Relaxed point defects in BN (R3m)

Each is one defect in a periodic cell, named by the atoms that it adds and removes. Nearby atoms may have rearranged, and its site needn't be the most stable one. Unless it was free, the lattice is the bulk crystal's, which may come from another functional.

Be in place of one B atom (B124BeN125, charge -1), relaxed in r2SCAN:
250
Lattice="-12.7279 0 0 -6.364 -11.0227 0 -6.364 -3.6742 10.4993" pbc="T T T"
B -19.092 -11.023 0.007
N -19.092 -11.023 1.578
N -16.539 -11.021 1.562
N -13.997 -11.023 1.568
N -11.458 -11.023 1.568
N -8.917 -11.02 1.563
N -17.813 -8.814 1.562
N -15.27 -8.818 1.569
N -12.727 -8.818 1.571
N -10.185 -8.816 1.569
N -7.642 -8.813 1.563
N -16.544 -6.612 1.568
N -14 -6.615 1.571
N -11.455 -6.614 1.571
N -8.911 -6.611 1.568
N -6.364 -6.611 1.569
N -15.275 -4.413 1.568
N -12.729 -4.412 1.569
N -10.181 -4.413 1.568
N -7.636 -4.409 1.567
N -5.091 -4.409 1.566
N -14.003 -2.213 1.563
N -11.454 -2.213 1.563
N -8.908 -2.206 1.569
N -6.364 -2.205 1.566
N -3.821 -2.206 1.568
B -16.546 -9.554 2.098
B -14 -9.553 2.097
B -11.455 -9.553 2.097
B -8.909 -9.553 2.098
B -6.364 -9.539 2.113
B -15.273 -7.349 2.097
B -12.728 -7.349 2.097
B -10.183 -7.348 2.097
B -7.639 -7.346 2.097
B -5.088 -7.347 2.097
B -14.001 -5.145 2.097
B -11.456 -5.144 2.097
B -8.909 -5.144 2.097
B -6.364 -5.143 2.097
B -3.818 -5.144 2.097
B -12.728 -2.939 2.098
B -10.182 -2.943 2.097
B -7.636 -2.94 2.097
B -5.092 -2.94 2.097
B -2.546 -2.943 2.097
B -11.442 -0.742 2.113
B -8.906 -0.734 2.097
B -6.364 -0.735 2.097
B -3.821 -0.733 2.097
B -1.286 -0.742 2.113
N -20.44 -11.801 3.643
N -17.744 -11.801 3.643
N -19.092 -9.466 3.643
N -15.254 -11.759 3.671
N -12.727 -11.758 3.672
N -10.2 -11.758 3.671
N -16.546 -9.554 3.668
N -13.998 -9.553 3.672
N -11.455 -9.553 3.671
N -8.908 -9.552 3.668
N -17.81 -7.334 3.671
N -15.273 -7.349 3.671
N -12.728 -7.349 3.671
N -10.183 -7.347 3.672
N -7.645 -7.331 3.671
N -16.547 -5.145 3.672
N -14.002 -5.146 3.672
N -11.455 -5.145 3.671
N -8.91 -5.143 3.672
N -6.363 -5.14 3.672
N -15.285 -2.956 3.671
N -10.173 -2.955 3.672
N -12.729 -2.939 3.668
N -7.634 -2.942 3.672
N -5.095 -2.941 3.672
Be -19.092 -11.023 4.198
B -16.549 -11.039 4.19
B -13.998 -11.025 4.199
B -11.457 -11.025 4.199
B -8.905 -11.037 4.19
B -17.834 -8.815 4.19
B -15.278 -8.822 4.197
B -12.727 -8.819 4.2
B -10.176 -8.82 4.197
B -7.621 -8.813 4.19
B -16.547 -6.611 4.199
B -14.001 -6.615 4.2
B -11.455 -6.613 4.2
B -8.909 -6.61 4.199
B -6.363 -6.611 4.198
B -15.277 -4.411 4.199
B -12.729 -4.404 4.197
B -10.18 -4.41 4.199
B -7.636 -4.41 4.2
B -5.091 -4.409 4.2
B -14.014 -2.194 4.19
B -11.445 -2.194 4.19
B -8.907 -2.207 4.198
B -6.365 -2.205 4.2
B -3.821 -2.206 4.198
N -16.546 -11.023 5.778
N -14 -11.023 5.777
N -11.455 -11.023 5.777
N -8.909 -11.023 5.778
N -17.819 -8.818 5.778
N -15.273 -8.819 5.773
N -12.727 -8.819 5.776
N -10.182 -8.818 5.774
N -7.636 -8.818 5.778
N -16.545 -6.614 5.777
N -14.001 -6.614 5.776
N -11.455 -6.614 5.776
N -8.91 -6.613 5.777
N -6.363 -6.614 5.776
N -15.274 -4.41 5.777
N -12.728 -4.409 5.774
N -10.182 -4.41 5.777
N -7.637 -4.41 5.776
N -5.091 -4.409 5.776
N -14.001 -2.204 5.778
N -11.455 -2.204 5.778
N -8.91 -2.205 5.776
N -6.364 -2.205 5.776
N -3.818 -2.204 5.776
N -19.092 -11.023 5.86
B -15.278 -11.755 6.303
B -12.728 -11.756 6.305
B -10.177 -11.755 6.303
B -20.35 -11.749 6.312
B -17.833 -11.749 6.312
B -19.091 -9.569 6.312
B -16.55 -9.555 6.299
B -14.002 -9.553 6.301
B -11.453 -9.553 6.302
B -8.905 -9.555 6.298
B -17.819 -7.354 6.303
B -15.274 -7.35 6.301
B -7.636 -7.354 6.303
B -12.728 -7.348 6.3
B -10.181 -7.35 6.301
B -16.545 -5.145 6.305
B -14 -5.142 6.302
B -11.456 -5.142 6.302
B -8.91 -5.144 6.305
B -6.364 -5.145 6.304
B -15.269 -2.936 6.303
B -12.728 -2.935 6.298
B -10.187 -2.936 6.303
B -7.638 -2.939 6.304
B -5.09 -2.938 6.305
N -20.37 -11.761 7.899
N -17.813 -11.761 7.899
N -15.273 -11.757 7.882
N -12.728 -11.758 7.882
N -10.183 -11.757 7.882
N -16.548 -9.554 7.882
N -14.001 -9.552 7.879
N -11.455 -9.552 7.879
N -8.908 -9.554 7.882
N -19.092 -9.546 7.9
N -17.819 -7.348 7.882
N -15.273 -7.349 7.879
N -12.728 -7.348 7.877
N -10.182 -7.349 7.879
N -7.637 -7.348 7.882
N -16.547 -5.143 7.882
N -14 -5.144 7.879
N -11.456 -5.144 7.879
N -8.909 -5.143 7.882
N -6.364 -5.145 7.882
N -15.274 -2.94 7.882
N -12.728 -2.937 7.882
N -10.182 -2.94 7.882
N -7.638 -2.939 7.882
N -5.09 -2.939 7.882
B -22.909 -13.227 8.405
B -20.366 -13.226 8.408
B -17.818 -13.226 8.408
B -15.275 -13.227 8.405
B -12.728 -13.229 8.407
B -21.637 -11.024 8.407
B -19.092 -11.023 8.412
B -16.547 -11.024 8.408
B -14.001 -11.023 8.403
B -11.454 -11.023 8.403
B -20.363 -8.818 8.408
B -17.82 -8.818 8.408
B -15.276 -8.82 8.401
B -12.728 -8.818 8.402
B -10.18 -8.82 8.401
B -19.092 -6.615 8.405
B -16.546 -6.614 8.403
B -14 -6.614 8.402
B -11.455 -6.614 8.402
B -8.909 -6.614 8.403
B -17.821 -4.409 8.407
B -15.273 -4.409 8.403
B -12.728 -4.406 8.401
B -10.182 -4.409 8.403
B -7.635 -4.408 8.407
N -22.908 -13.227 9.967
N -20.364 -13.229 9.972
N -17.819 -13.229 9.972
N -15.275 -13.226 9.967
N -12.728 -13.227 9.969
N -21.639 -11.021 9.972
N -19.092 -11.023 9.976
N -16.545 -11.021 9.972
N -14 -11.022 9.966
N -11.455 -11.022 9.965
N -20.367 -8.818 9.972
N -17.817 -8.818 9.972
N -15.273 -8.818 9.966
N -12.728 -8.818 9.966
N -10.182 -8.818 9.966
N -19.092 -6.615 9.967
N -16.545 -6.614 9.966
N -14 -6.614 9.966
N -11.455 -6.614 9.966
N -8.911 -6.614 9.966
N -17.819 -4.41 9.969
N -15.273 -4.41 9.966
N -12.728 -4.409 9.966
N -10.183 -4.41 9.966
N -7.637 -4.409 9.969
B -21.637 -12.492 10.494
B -19.092 -12.493 10.495
B -16.547 -12.492 10.494
B -14.001 -12.492 10.494
B -11.454 -12.492 10.494
B -20.365 -10.288 10.495
B -17.818 -10.288 10.495
B -15.273 -10.288 10.492
B -12.728 -10.289 10.492
B -10.183 -10.288 10.492
B -19.092 -8.085 10.494
B -16.545 -8.083 10.492
B -14.001 -8.084 10.489
B -11.455 -8.084 10.489
B -8.91 -8.083 10.492
B -17.819 -5.88 10.494
B -15.274 -5.879 10.492
B -12.728 -5.879 10.489
B -10.182 -5.879 10.492
B -7.637 -5.88 10.494
B -16.545 -3.674 10.494
B -14.001 -3.676 10.492
B -11.455 -3.675 10.492
B -8.91 -3.674 10.494
